Relaxed point defects in Li2AlF5 (Cmcm)

Each is one defect in a periodic cell, named by the atoms that it adds and removes. Nearby atoms may have rearranged, and its site needn't be the most stable one. Unless it was free, the lattice is the bulk crystal's, which may come from another functional.

Mg in place of one Li atom (Al10F50Li19Mg, charge +1), relaxed in r2SCAN:
80
Lattice="0 0 -9.649 0 9.8817 0 9.0056 4.9408 0" pbc="T T T"
Mg 0.005 1.367 -9.07
Li 1.818 6.128 -9.004
Li 5.294 6.081 -8.954
Li 3.733 11.017 -8.958
Li 7.201 11.062 -8.991
F 1.856 1.768 -8.56
F 0.004 6.901 -8.627
F 1.85 4.282 -8.54
F 5.356 4.287 -8.525
F 3.577 6.727 -8.467
F 7.163 6.705 -8.55
F 3.681 9.225 -8.527
F 7.163 9.216 -8.54
F 0.005 9.403 -8.484
F 5.446 11.667 -8.454
F 0.008 2.84 -7.457
F 1.798 7.973 -7.258
F 3.611 2.902 -7.19
Al 1.837 3.1 -7.234
Al 5.421 3.109 -7.21
F 5.411 7.83 -7.178
Al 3.601 8.044 -7.213
Al 7.184 8.041 -7.229
Al 0.008 8.083 -7.234
F 7.224 12.914 -7.245
F 1.714 4.363 -6.023
F 5.386 4.411 -6.01
F 0.012 6.802 -5.96
F 0.011 9.315 -5.974
F 3.635 9.345 -6.01
F 7.304 9.311 -6.025
F 1.74 1.878 -5.914
F 7.293 6.827 -5.9
F 3.552 6.851 -5.841
F 5.458 11.802 -5.83
Li 0.012 1.183 -5.423
Li 1.773 6.165 -5.429
Li 5.398 6.191 -5.394
Li 3.612 11.123 -5.402
Li 7.246 11.117 -5.417
Li 1.783 3.748 -4.214
Li 5.419 3.68 -4.245
Li 3.596 8.631 -4.238
Li 0.014 8.671 -4.193
Li 7.242 8.673 -4.22
F 3.544 3.026 -3.807
F 1.775 8.008 -3.77
F 5.461 7.955 -3.821
F 7.255 12.936 -3.786
F 0.022 0.59 -3.661
F 1.738 5.516 -3.665
F 7.287 10.442 -3.657
F 0.02 3.122 -3.609
F 5.473 5.466 -3.633
F 3.531 10.417 -3.635
F 3.609 6.896 -2.514
F 5.412 11.836 -2.542
Al 0.01 1.8 -2.403
Al 1.811 6.784 -2.429
Al 5.407 6.768 -2.438
F 7.228 6.933 -2.352
Al 3.615 11.713 -2.433
Al 7.211 11.723 -2.433
F 1.796 1.996 -2.309
F 0.008 6.981 -2.342
F 0 0.489 -1.159
F 3.679 3.147 -1.178
F 1.816 5.549 -1.152
F 5.361 8.092 -1.194
F 5.386 5.6 -1.111
F 1.867 8.041 -1.108
F 3.652 10.534 -1.116
F 7.2 10.502 -1.144
F 7.152 12.99 -1.124
F 8.998 7.819 -0.853
Li 1.948 3.773 -0.706
Li 5.416 3.793 -0.689
Li 3.613 8.725 -0.69
Li 7.085 8.724 -0.712
Li 0.004 8.487 -0.633

Mg in place of one Li atom (Al10F50Li19Mg, charge -1), loosely relaxed in r2SCAN:
80
Lattice="0 0 -9.649 0 9.8817 0 9.0056 4.9408 0" pbc="T T T"
F 2.07 1.692 -9.555
Li 3.719 11.035 -9.068
Li 7.174 11.078 -9.058
Li 1.76 6.036 -8.978
Mg 0.316 1.378 -8.868
Li 5.373 6.137 -8.89
F 3.652 9.2 -8.599
F 8.94 11.77 -8.608
F 5.24 4.295 -8.513
F 3.521 6.693 -8.525
F 7.345 6.846 -8.49
F 0.016 9.3 -8.528
F 7.121 9.308 -8.482
F 5.464 11.68 -8.496
F 1.78 4.288 -8.431
F 5.383 7.675 -7.348
F 1.771 7.884 -7.265
Al 3.588 8.019 -7.285
F 3.533 2.648 -7.217
Al 5.298 3.088 -7.218
F 7.163 12.966 -7.248
Al 8.967 12.982 -7.246
Al 7.195 8.157 -7.132
Al 1.469 3.118 -7.047
F 8.778 8.835 -6.56
F 3.597 9.36 -6.124
F 2.11 4.428 -5.976
F 5.284 4.422 -6.037
F 0.028 9.257 -5.964
F 8.956 11.696 -5.98
F 6.544 9.326 -5.935
F 3.577 6.91 -5.835
F 7.236 6.897 -5.824
F 5.46 11.858 -5.797
Li 0.042 1.199 -5.519
Li 7.169 11.025 -5.484
Li 3.505 11.202 -5.533
F 1.718 2.082 -5.428
Li 1.792 6.131 -5.433
Li 5.378 6.188 -5.395
Li 5.443 3.638 -4.282
Li 3.621 8.657 -4.343
Li 1.837 3.659 -4.242
Li 7.194 8.631 -4.248
Li 0.075 8.708 -4.17
F 3.652 3.078 -3.797
F 5.379 7.938 -3.752
F 3.572 10.439 -3.766
F 7.343 12.964 -3.751
F 0.011 0.607 -3.668
F 1.829 7.974 -3.709
F 7.39 10.441 -3.711
F 5.461 5.442 -3.626
F 1.745 5.493 -3.649
F 8.977 8.102 -3.611
F 5.486 11.806 -2.667
Al 3.667 11.693 -2.508
Al 7.251 11.687 -2.461
Al 0.034 1.844 -2.402
F 1.846 1.974 -2.446
Al 1.832 6.705 -2.375
Al 5.432 6.726 -2.399
F 3.628 6.801 -2.397
F 7.22 6.896 -2.41
F 0.035 6.932 -2.29
F 3.8 3.115 -1.262
F 3.885 10.433 -1.292
F 7.184 10.445 -1.191
F 1.825 5.454 -1.119
F 8.976 5.499 -1.138
F 5.485 5.559 -1.072
F 1.869 7.997 -1.085
F 5.417 8.025 -1.127
F 7.154 12.929 -1.115
F 8.984 7.944 -1.002
Li 5.438 3.768 -0.652
Li 0.005 8.591 -0.67
Li 3.643 8.698 -0.739
Li 7.198 8.656 -0.616
Li 2.021 3.534 -0.492

Mg in place of one Li atom (Al10F50Li19Mg, atomic moments summing to 0.4 μB), relaxed in r2SCAN:
80
Lattice="0 0 -9.649 0 9.8817 0 9.0056 4.9408 0" pbc="T T T"
F 2.091 1.761 -9.405
Li 3.762 10.997 -9.117
Mg 0.288 1.346 -9.026
Li 1.747 6.044 -8.984
Li 7.163 11.09 -9.039
Li 5.292 6.135 -8.912
F 3.64 9.194 -8.605
F 8.951 11.796 -8.606
F 1.778 4.258 -8.458
F 5.234 4.314 -8.505
F 3.49 6.686 -8.497
F 0.036 9.333 -8.53
F 7.112 9.302 -8.489
F 5.432 11.699 -8.482
F 7.482 6.841 -8.407
F 5.393 7.694 -7.38
Al 3.584 8.03 -7.281
F 7.164 12.98 -7.257
F 3.504 2.746 -7.206
Al 5.319 3.111 -7.216
F 1.772 7.924 -7.231
Al 8.97 13.008 -7.244
Al 1.669 3.171 -7.054
Al 7.157 8.151 -7.144
F 8.878 8.521 -6.786
F 3.652 9.372 -6.125
F 5.286 4.417 -6.016
F 2.059 4.495 -5.954
F 0.006 9.305 -5.983
F 8.951 11.724 -5.971
F 6.717 9.36 -5.936
F 3.601 6.927 -5.829
F 7.204 6.894 -5.825
F 5.432 11.844 -5.826
F 1.7 2.059 -5.589
Li 8.978 6.161 -5.455
Li 3.561 11.167 -5.494
Li 1.798 6.224 -5.368
Li 5.371 6.174 -5.376
Li 7.175 11.1 -5.425
Li 5.425 3.648 -4.256
Li 3.617 8.635 -4.34
Li 1.823 3.698 -4.215
Li 7.175 8.646 -4.202
Li 0.061 8.687 -4.192
F 3.608 3.041 -3.829
F 3.523 10.417 -3.756
F 7.321 12.946 -3.767
F 0.028 0.594 -3.681
F 1.819 7.945 -3.734
F 5.382 7.953 -3.74
F 7.4 10.434 -3.683
F 5.447 5.444 -3.614
F 1.735 5.485 -3.623
F 9.001 8.078 -3.626
F 5.467 11.779 -2.686
Al 3.657 11.678 -2.516
Al 7.239 11.692 -2.451
Al 0.027 1.818 -2.419
F 1.835 1.974 -2.398
Al 1.824 6.709 -2.365
Al 5.427 6.73 -2.394
F 3.624 6.812 -2.386
F 7.226 6.897 -2.411
F 0.026 6.957 -2.272
F 3.799 3.107 -1.279
F 3.835 10.429 -1.286
F 9 5.447 -1.173
F 7.175 10.457 -1.174
F 1.81 5.449 -1.114
F 5.489 5.565 -1.066
F 1.865 7.992 -1.074
F 5.423 8.021 -1.11
F 7.124 12.934 -1.116
F 8.975 7.857 -0.944
Li 3.636 8.675 -0.747
Li 9.003 13.455 -0.666
Li 2.041 3.557 -0.556
Li 5.427 3.775 -0.649
Li 7.173 8.687 -0.63

Mg in place of one Li atom (Al10F50Li19Mg, charge +1), relaxed in HSE06:
80
Lattice="0 0 -9.649 0 9.8817 0 9.0056 4.9408 0" pbc="T T T"
Mg 0.005 1.365 -9.07
Li 1.819 6.12 -9.002
Li 5.29 6.068 -8.953
Li 3.739 11.008 -8.959
Li 7.201 11.053 -8.992
F 1.86 1.77 -8.564
F 7.16 6.705 -8.55
F 0.004 6.893 -8.625
F 1.85 4.278 -8.541
F 5.352 4.279 -8.531
F 3.577 6.728 -8.472
F 3.681 9.22 -8.532
F 7.167 9.213 -8.541
F 0.004 9.393 -8.486
F 5.449 11.666 -8.459
F 0.008 2.846 -7.461
F 1.797 7.978 -7.267
F 7.223 12.916 -7.253
F 3.611 2.905 -7.184
Al 1.837 3.097 -7.233
Al 5.422 3.104 -7.213
F 5.41 7.837 -7.173
Al 3.599 8.042 -7.217
Al 7.184 8.038 -7.227
Al 0.007 8.076 -7.235
F 1.714 4.353 -6.016
F 5.385 4.403 -6.009
F 0.01 6.799 -5.961
F 0.009 9.303 -5.971
F 3.634 9.337 -6.009
F 7.304 9.302 -6.019
F 1.739 1.867 -5.921
F 7.29 6.818 -5.908
F 3.55 6.848 -5.848
F 5.459 11.798 -5.835
Li 0.011 1.17 -5.433
Li 1.773 6.158 -5.436
Li 5.396 6.179 -5.398
Li 3.614 11.113 -5.405
Li 7.247 11.109 -5.424
Li 5.422 3.688 -4.241
Li 1.784 3.758 -4.205
Li 3.594 8.639 -4.236
Li 0.013 8.681 -4.186
Li 7.24 8.686 -4.211
F 3.544 3.029 -3.801
F 1.774 8.017 -3.758
F 5.461 7.958 -3.819
F 7.255 12.948 -3.772
F 0.02 0.602 -3.667
F 1.743 5.527 -3.669
F 7.284 10.455 -3.662
F 0.018 3.128 -3.606
F 5.47 5.473 -3.636
F 3.534 10.424 -3.639
F 3.609 6.894 -2.511
F 5.413 11.833 -2.534
Al 0.009 1.806 -2.403
Al 1.811 6.789 -2.426
Al 5.408 6.772 -2.437
Al 3.616 11.715 -2.432
Al 7.211 11.728 -2.43
F 1.796 1.99 -2.302
F 7.227 6.927 -2.343
F 0.008 6.967 -2.327
F 0.001 0.491 -1.163
F 3.681 3.147 -1.178
F 5.361 8.094 -1.193
F 1.816 5.554 -1.15
F 5.384 5.606 -1.109
F 1.866 8.046 -1.11
F 3.659 10.538 -1.114
F 7.201 10.504 -1.143
F 7.153 12.993 -1.124
F 9 7.827 -0.853
Li 1.954 3.784 -0.708
Li 5.418 3.802 -0.696
Li 3.613 8.733 -0.696
Li 7.081 8.733 -0.711
Li 0.005 8.489 -0.636

Mg in place of one Li atom (Al10F50Li19Mg, atomic moments summing to 0.4 μB), relaxed in HSE06:
80
Lattice="0 0 -9.649 0 9.8817 0 9.0056 4.9408 0" pbc="T T T"
F 2.094 1.75 -9.397
Li 3.758 10.988 -9.119
Mg 0.29 1.345 -9.018
Li 1.743 6.036 -8.98
Li 7.166 11.082 -9.035
Li 5.279 6.119 -8.912
F 3.639 9.185 -8.61
F 8.953 11.794 -8.601
F 1.767 4.259 -8.457
F 5.237 4.302 -8.514
F 3.485 6.682 -8.496
F 0.034 9.327 -8.525
F 7.115 9.298 -8.489
F 5.432 11.699 -8.5
F 7.488 6.843 -8.408
F 5.396 7.692 -7.392
Al 3.584 8.023 -7.282
F 7.165 12.98 -7.266
F 3.506 2.749 -7.2
Al 5.321 3.101 -7.222
F 1.771 7.93 -7.228
Al 8.969 13.003 -7.238
Al 1.67 3.175 -7.053
Al 7.161 8.142 -7.143
F 8.879 8.521 -6.774
F 3.65 9.361 -6.125
F 5.286 4.406 -6.018
F 0.003 9.3 -5.977
F 8.952 11.725 -5.962
F 2.05 4.493 -5.945
F 6.72 9.352 -5.935
F 3.599 6.922 -5.83
F 7.2 6.888 -5.824
F 5.436 11.836 -5.833
F 1.697 2.05 -5.6
Li 8.976 6.153 -5.454
Li 3.559 11.158 -5.505
Li 1.797 6.215 -5.364
Li 5.37 6.162 -5.383
Li 7.175 11.09 -5.429
Li 5.425 3.66 -4.252
Li 3.616 8.645 -4.334
Li 1.824 3.699 -4.21
Li 0.059 8.698 -4.184
Li 7.172 8.659 -4.197
F 3.611 3.043 -3.836
F 3.527 10.426 -3.766
F 7.322 12.954 -3.761
F 0.021 0.601 -3.678
F 1.816 7.946 -3.731
F 5.383 7.958 -3.738
F 7.402 10.444 -3.685
F 1.739 5.485 -3.618
F 5.451 5.454 -3.618
F 8.997 8.082 -3.628
F 5.469 11.778 -2.689
Al 3.657 11.683 -2.521
Al 0.027 1.827 -2.416
F 1.834 1.974 -2.404
Al 1.826 6.712 -2.362
Al 5.429 6.736 -2.393
F 3.625 6.81 -2.378
F 7.226 6.899 -2.412
Al 7.24 11.697 -2.45
F 0.026 6.949 -2.266
F 3.797 3.107 -1.279
F 3.838 10.432 -1.292
F 8.998 5.454 -1.172
F 7.177 10.464 -1.171
F 1.813 5.455 -1.107
F 5.485 5.569 -1.066
F 1.866 8 -1.083
F 5.425 8.021 -1.104
F 7.128 12.941 -1.12
F 8.978 7.874 -0.946
Li 3.636 8.685 -0.754
Li 5.427 3.782 -0.663
Li 0 8.526 -0.669
Li 7.174 8.697 -0.633
Li 2.043 3.553 -0.547

Mg in place of one Li atom (Al10F50Li19Mg, charge -1), loosely relaxed in HSE06:
80
Lattice="0 0 -9.649 0 9.8817 0 9.0056 4.9408 0" pbc="T T T"
F 2.079 1.676 -9.555
Li 3.72 11.028 -9.077
Li 7.177 11.075 -9.059
Li 1.761 6.017 -8.978
Li 5.372 6.135 -8.895
Mg 0.336 1.368 -8.836
F 3.646 9.195 -8.6
F 8.943 11.755 -8.59
F 5.249 4.295 -8.518
F 3.511 6.684 -8.514
F 7.357 6.85 -8.471
F 0.017 9.292 -8.527
F 7.097 9.311 -8.48
F 5.467 11.685 -8.515
F 1.774 4.283 -8.435
F 5.375 7.674 -7.352
F 1.767 7.885 -7.259
Al 3.581 8.015 -7.285
F 7.165 12.964 -7.254
F 3.545 2.654 -7.214
Al 5.301 3.085 -7.227
Al 8.965 12.978 -7.242
Al 1.46 3.102 -7.058
Al 7.175 8.158 -7.131
F 8.763 8.822 -6.586
F 3.591 9.351 -6.121
F 2.075 4.418 -5.977
F 5.285 4.414 -6.038
F 0.021 9.255 -5.962
F 8.952 11.695 -5.974
F 6.54 9.323 -5.925
F 3.573 6.897 -5.842
F 7.224 6.891 -5.832
F 5.468 11.848 -5.813
Li 0.047 1.196 -5.524
Li 7.167 11.017 -5.481
Li 3.507 11.198 -5.543
F 1.725 2.072 -5.422
Li 1.789 6.118 -5.431
Li 5.373 6.174 -5.402
Li 5.444 3.651 -4.28
Li 3.621 8.671 -4.338
Li 1.843 3.657 -4.242
Li 7.19 8.645 -4.235
Li 0.074 8.719 -4.167
F 3.66 3.092 -3.787
F 3.576 10.45 -3.775
F 0.008 0.611 -3.664
F 1.828 7.977 -3.705
F 5.378 7.957 -3.734
F 7.394 10.451 -3.712
F 7.345 12.976 -3.738
F 1.755 5.497 -3.649
F 5.467 5.456 -3.632
F 8.977 8.106 -3.612
F 5.49 11.807 -2.668
F 1.849 1.975 -2.453
Al 3.671 11.695 -2.512
Al 7.253 11.691 -2.459
Al 0.037 1.849 -2.403
Al 1.836 6.707 -2.375
Al 5.435 6.732 -2.396
F 3.632 6.805 -2.391
F 7.221 6.906 -2.405
F 0.037 6.928 -2.29
F 3.802 3.11 -1.262
F 3.889 10.427 -1.305
F 7.189 10.449 -1.19
F 1.827 5.462 -1.119
F 8.977 5.513 -1.13
F 5.489 5.558 -1.077
F 1.868 8.009 -1.098
F 5.421 8.024 -1.117
F 7.16 12.937 -1.121
F 8.99 7.96 -1.014
Li 5.439 3.774 -0.658
Li 0.009 8.608 -0.674
Li 3.643 8.703 -0.741
Li 7.203 8.664 -0.613
Li 2.014 3.519 -0.487
